Relaxed point defects in Mg2Ge (Fm-3m)

Each is one defect in a periodic cell, named by the atoms that it adds and removes. Nearby atoms may have rearranged, and its site needn't be the most stable one. Unless it was free, the lattice is the bulk crystal's, which may come from another functional.

Li in place of one Mg atom (Ge36LiMg71, charge -1), relaxed in r2SCAN:
108
Lattice="0 -6.3663 12.7327 12.7327 0 6.3663 -6.3663 12.7327 0" pbc="T T T"
Li 1.591 1.595 1.594
Mg -1.583 4.765 1.612
Mg -1.591 7.959 1.589
Mg -4.775 11.226 1.593
Ge 3.198 -0.018 3.201
Ge -0.015 3.201 3.197
Ge -3.194 6.379 3.187
Ge 0.009 9.535 3.182
Mg 1.593 1.595 4.693
Mg 1.611 -1.584 4.768
Mg -1.58 1.612 4.765
Mg 4.767 1.568 4.763
Mg 7.96 1.597 4.775
Mg -1.582 4.771 4.771
Mg 1.57 4.764 4.762
Mg 4.773 4.773 4.767
Mg 1.596 7.948 4.775
Mg -4.779 7.97 4.779
Mg -1.592 7.955 4.779
Mg 4.769 7.953 4.769
Mg -1.594 11.148 4.771
Mg 1.591 11.135 4.773
Ge 0.004 0.004 6.361
Ge 6.38 0.001 6.377
Ge -3.187 3.188 6.375
Ge 3.186 3.185 6.352
Ge 9.558 3.182 6.367
Ge -0.002 6.371 6.376
Ge 6.366 6.369 6.367
Ge -3.182 9.541 6.38
Ge 3.177 9.541 6.361
Mg 1.596 1.593 7.931
Mg 4.779 1.599 7.949
Mg 4.782 11.151 7.936
Mg 1.589 -1.59 7.959
Mg 4.779 -1.594 7.958
Mg 7.972 -1.589 7.962
Mg -1.59 1.592 7.953
Mg 7.986 1.586 7.96
Mg 11.225 1.593 7.959
Mg -1.597 4.778 7.96
Mg 1.594 4.776 7.951
Mg 4.772 4.772 7.951
Mg 7.967 4.782 7.955
Mg -4.773 7.954 7.985
Mg -1.59 7.956 7.972
Mg 1.586 7.962 7.953
Mg 4.776 7.968 7.959
Mg 7.954 7.983 7.962
Ge 6.375 -3.179 9.546
Ge 3.185 0.009 9.536
Ge 0 3.181 9.545
Ge 6.374 3.185 9.548
Ge 0 -3.185 9.558
Ge 9.563 0.003 9.554
Ge -3.186 6.365 9.561
Ge 3.182 6.369 9.55
Ge 6.363 9.562 9.55
Mg -1.586 -1.594 11.146
Mg 1.612 -1.604 11.149
Mg 4.771 -1.596 11.148
Mg 7.959 -1.588 11.137
Mg 11.146 -1.581 11.14
Mg -1.593 1.59 11.146
Mg 1.59 1.587 11.136
Mg 4.776 1.587 11.137
Mg 7.97 1.593 11.145
Mg -1.599 4.78 11.146
Mg 1.583 4.774 11.141
Mg 4.775 4.777 11.142
Mg 7.961 4.776 11.144
Mg -1.605 7.978 11.15
Mg 1.584 7.96 11.143
Mg 4.774 7.964 11.14
Mg 1.593 -4.774 11.225
Mg -4.797 4.782 11.152
Ge 3.199 -3.167 12.719
Ge 9.544 -3.184 12.734
Ge 0.002 -0.007 12.733
Ge 6.374 0.007 12.728
Ge -3.184 3.192 12.737
Ge 3.18 3.178 12.733
Ge -0.013 6.366 12.73
Ge 6.365 6.366 12.738
Mg 4.693 -4.774 14.325
Mg 7.929 -4.78 14.321
Mg 1.594 -1.669 14.325
Mg 4.766 -1.604 14.302
Mg 7.953 -1.589 14.326
Mg 11.146 -1.593 14.323
Mg 1.593 1.562 14.327
Mg 4.779 1.584 14.326
Mg 7.954 1.593 14.32
Mg -1.603 4.78 14.346
Mg 1.582 4.775 14.321
Mg 4.771 4.769 14.328
Mg 7.96 4.774 14.336
Mg 4.771 7.963 14.331
Ge 6.359 -3.184 15.914
Ge 3.186 -0.012 15.912
Ge 9.55 0.001 15.914
Ge 6.363 3.173 15.912
Ge 3.172 6.366 15.905
Mg 11.149 -4.799 17.517
Mg 7.957 -1.598 17.506
Mg 7.962 1.599 17.51
Mg 4.782 4.781 17.514
Ge 6.349 6.35 19.082
